Relaxed point defects in BaGdO2 (R-3m)

Each is one defect in a periodic cell, named by the atoms that it adds and removes. Nearby atoms may have rearranged, and its site needn't be the most stable one. Unless it was free, the lattice is the bulk crystal's, which may come from another functional.

One interstitial N atom (Ba16Gd16NO32, net moment 0.2 μB), relaxed in r2SCAN with the lattice free:
65
Lattice="7.1892 4.1536 6.3102 7.1892 -4.1537 -6.3102 0 8.3063 -6.3096" pbc="T T T"
O 5.406 5.222 -10.66
O 8.975 5.222 -10.66
O 7.19 2.073 -10.617
Gd 3.591 6.224 -9.446
Gd 7.19 6.234 -9.43
Gd 10.79 6.224 -9.446
Gd 7.19 -0.002 -9.233
O 7.19 4.146 -8.312
N 7.19 -0.004 -7.054
Ba 7.19 2.194 -6.308
Ba 1.796 5.184 -6.288
Ba 5.37 5.208 -6.322
Ba 9.011 5.208 -6.322
Ba 12.585 5.184 -6.288
Ba 3.602 8.278 -6.326
Ba 7.19 8.306 -6.307
Ba 10.779 8.278 -6.326
O 3.654 6.269 -4.417
O 10.727 6.269 -4.417
O 3.633 -0.011 -4.345
O 10.748 -0.011 -4.345
O 1.79 3.113 -4.301
O 5.421 3.08 -4.344
O 8.96 3.08 -4.344
O 12.591 3.113 -4.301
O 7.19 6.22 -4.35
O 5.382 9.343 -4.348
O 8.999 9.343 -4.348
O 7.19 -0.006 -4.113
Gd 3.608 4.16 -3.224
Gd 10.773 4.16 -3.224
Gd 1.812 7.273 -3.218
Gd 5.4 7.27 -3.166
Gd 8.981 7.27 -3.166
Gd 12.569 7.273 -3.218
Gd 5.399 1.032 -3.117
Gd 8.981 1.032 -3.117
Gd 7.19 4.155 -3.132
O 2.071 5.35 -2.086
O 12.31 5.35 -2.086
O 3.592 2.078 -2.007
O 10.789 2.078 -2.007
O 5.407 5.199 -1.988
O 8.974 5.199 -1.988
O 3.608 8.317 -1.983
O 7.19 8.305 -1.975
O 10.773 8.317 -1.983
O 5.361 -1.063 -1.934
O 9.02 -1.063 -1.934
O 7.19 2.11 -1.936
Ba 1.907 3.055 -0.001
Ba 5.429 3.121 -0.016
Ba 8.952 3.121 -0.016
Ba 12.474 3.055 -0.001
Ba 3.613 6.238 -0.029
Ba 7.19 6.234 0.025
Ba 10.767 6.238 -0.029
O 7.19 4.087 1.898
Gd 7.19 2.067 3.135
Gd 5.395 5.176 3.093
Gd 8.986 5.176 3.093
O 7.19 5.912 4.229
O 5.39 3.095 4.326
O 8.991 3.095 4.326
Ba 7.19 4.132 6.276
